Relaxed structures from a DFT study of Pt (Fm-3m); in shear on (110) along [001]

They can include metastable forms, forms that only their symmetry keeps from distorting, and reference structures, such as a clean host or a free molecule. Many lattices were held, and may come from another functional.

The crystal (Pt), relaxed in r2SCAN with its shear strain held at 1.4% and its other strains free:
{"group": "C2/m", "cell": {"a": 4.795, "b": 2.785, "c": 2.786, "beta": 124.71}, "sites": [["Pt", "2a", 0, 0, 0]]}

The crystal (Pt), relaxed in r2SCAN with its shear strain held at 3.5% and its other strains free:
{"group": "C2/m", "cell": {"a": 4.757, "b": 2.781, "c": 2.783, "beta": 123.77}, "sites": [["Pt", "2a", 0, 0, 0]]}

The crystal (Pt), relaxed in r2SCAN with its shear strain held at 7% and its other strains free:
{"group": "C2/m", "cell": {"a": 4.71, "b": 2.769, "c": 2.775, "beta": 121.96}, "sites": [["Pt", "2a", 0, 0, 0]]}

The crystal (Pt), relaxed in r2SCAN with its shear strain held at 10.5% and its other strains free:
{"group": "C2/m", "cell": {"a": 4.677, "b": 2.754, "c": 2.761, "beta": 119.86}, "sites": [["Pt", "2a", 0, 0, 0]]}

The crystal (Pt), relaxed in r2SCAN with its shear strain held at 17.5% and its other strains free:
{"group": "C2/m", "cell": {"a": 4.642, "b": 2.724, "c": 2.733, "beta": 115.12}, "sites": [["Pt", "2a", 0, 0, 0]]}

The crystal (Pt), relaxed in r2SCAN with its shear strain held at 12.25% and its other strains free:
{"group": "C2/m", "cell": {"a": 4.664, "b": 2.747, "c": 2.754, "beta": 118.75}, "sites": [["Pt", "2a", 0, 0, 0]]}

The crystal (Pt), relaxed in r2SCAN with its shear strain held at 15.75% and its other strains free:
{"group": "C2/m", "cell": {"a": 4.646, "b": 2.732, "c": 2.74, "beta": 116.39}, "sites": [["Pt", "2a", 0, 0, 0]]}

The crystal (Pt), relaxed in r2SCAN with its shear strain held at 14% and its other strains free:
{"group": "C2/m", "cell": {"a": 4.654, "b": 2.74, "c": 2.748, "beta": 117.61}, "sites": [["Pt", "2a", 0, 0, 0]]}

The crystal (Pt), relaxed in r2SCAN with its shear strain held at 13.13% and its other strains free:
{"group": "C2/m", "cell": {"a": 4.658, "b": 2.743, "c": 2.751, "beta": 118.19}, "sites": [["Pt", "2a", 0, 0, 0]]}

The crystal (Pt), relaxed in PBEsol with its shear strain held at 1.4% and its other strains free:
{"group": "C2/m", "cell": {"a": 4.768, "b": 2.77, "c": 2.77, "beta": 124.71}, "sites": [["Pt", "2a", 0, 0, 0]]}

The crystal (Pt), relaxed in PBEsol with its shear strain held at 3.5% and its other strains free:
{"group": "C2/m", "cell": {"a": 4.729, "b": 2.766, "c": 2.769, "beta": 123.8}, "sites": [["Pt", "2a", 0, 0, 0]]}

The crystal (Pt), relaxed in PBEsol with its shear strain held at 7% and its other strains free:
{"group": "C2/m", "cell": {"a": 4.677, "b": 2.756, "c": 2.764, "beta": 122.1}, "sites": [["Pt", "2a", 0, 0, 0]]}

The crystal (Pt), relaxed in PBEsol with its shear strain held at 10.5% and its other strains free:
{"group": "C2/m", "cell": {"a": 4.64, "b": 2.744, "c": 2.753, "beta": 120.1}, "sites": [["Pt", "2a", 0, 0, 0]]}

The crystal (Pt), relaxed in PBEsol with its shear strain held at 14% and its other strains free:
{"group": "C2/m", "cell": {"a": 4.611, "b": 2.73, "c": 2.743, "beta": 117.94}, "sites": [["Pt", "2a", 0, 0, 0]]}

The crystal (Pt), relaxed in PBEsol with its shear strain held at 21% and its other strains free:
{"group": "C2/m", "cell": {"a": 4.581, "b": 2.705, "c": 2.72, "beta": 113.1}, "sites": [["Pt", "2a", 0, 0, 0]]}

The crystal (Pt), relaxed in PBEsol with its shear strain held at 17.5% and its other strains free:
{"group": "C2/m", "cell": {"a": 4.592, "b": 2.717, "c": 2.732, "beta": 115.61}, "sites": [["Pt", "2a", 0, 0, 0]]}

The crystal (Pt), relaxed in PBEsol with its shear strain held at 15.75% and its other strains free:
{"group": "C2/m", "cell": {"a": 4.601, "b": 2.724, "c": 2.737, "beta": 116.79}, "sites": [["Pt", "2a", 0, 0, 0]]}

The crystal (Pt), relaxed in RPBE with its shear strain held at 1.4% and its other strains free:
{"group": "C2/m", "cell": {"a": 4.859, "b": 2.823, "c": 2.823, "beta": 124.71}, "sites": [["Pt", "2a", 0, 0, 0]]}

The crystal (Pt), relaxed in RPBE with its shear strain held at 3.5% and its other strains free:
{"group": "C2/m", "cell": {"a": 4.82, "b": 2.818, "c": 2.821, "beta": 123.79}, "sites": [["Pt", "2a", 0, 0, 0]]}

The crystal (Pt), relaxed in RPBE with its shear strain held at 7% and its other strains free:
{"group": "C2/m", "cell": {"a": 4.769, "b": 2.807, "c": 2.815, "beta": 122.05}, "sites": [["Pt", "2a", 0, 0, 0]]}

The crystal (Pt), relaxed in RPBE with its shear strain held at 10.5% and its other strains free:
{"group": "C2/m", "cell": {"a": 4.734, "b": 2.793, "c": 2.803, "beta": 120.0}, "sites": [["Pt", "2a", 0, 0, 0]]}

The crystal (Pt), relaxed in RPBE with its shear strain held at 14% and its other strains free:
{"group": "C2/m", "cell": {"a": 4.707, "b": 2.779, "c": 2.791, "beta": 117.81}, "sites": [["Pt", "2a", 0, 0, 0]]}

The crystal (Pt), relaxed in RPBE with its shear strain held at 17.5% and its other strains free:
{"group": "C2/m", "cell": {"a": 4.69, "b": 2.766, "c": 2.779, "beta": 115.42}, "sites": [["Pt", "2a", 0, 0, 0]]}

The crystal (Pt), relaxed in RPBE with its shear strain held at 21% and its other strains free:
{"group": "C2/m", "cell": {"a": 4.68, "b": 2.752, "c": 2.768, "beta": 112.92}, "sites": [["Pt", "2a", 0, 0, 0]]}

The crystal (Pt), relaxed in RPBE with its shear strain held at 19.25% and its other strains free:
{"group": "C2/m", "cell": {"a": 4.685, "b": 2.758, "c": 2.773, "beta": 114.17}, "sites": [["Pt", "2a", 0, 0, 0]]}

The crystal (Pt), relaxed in RPBE with its shear strain held at 16% and its other strains free:
{"group": "C2/m", "cell": {"a": 4.696, "b": 2.771, "c": 2.785, "beta": 116.47}, "sites": [["Pt", "2a", 0, 0, 0]]}
